Relaxed crystal structures

MnRhAs (P4/nmm), relaxed in r2SCAN:
{"group": "P4/nmm", "origin": 2, "cell": {"a": 3.636, "c": 6.369}, "sites": [["Mn", "2a", 0.75, 0.25, 0], ["Rh", "2c", 0.25, 0.25, 0.36], ["As", "2c", 0.25, 0.25, 0.7339]]}
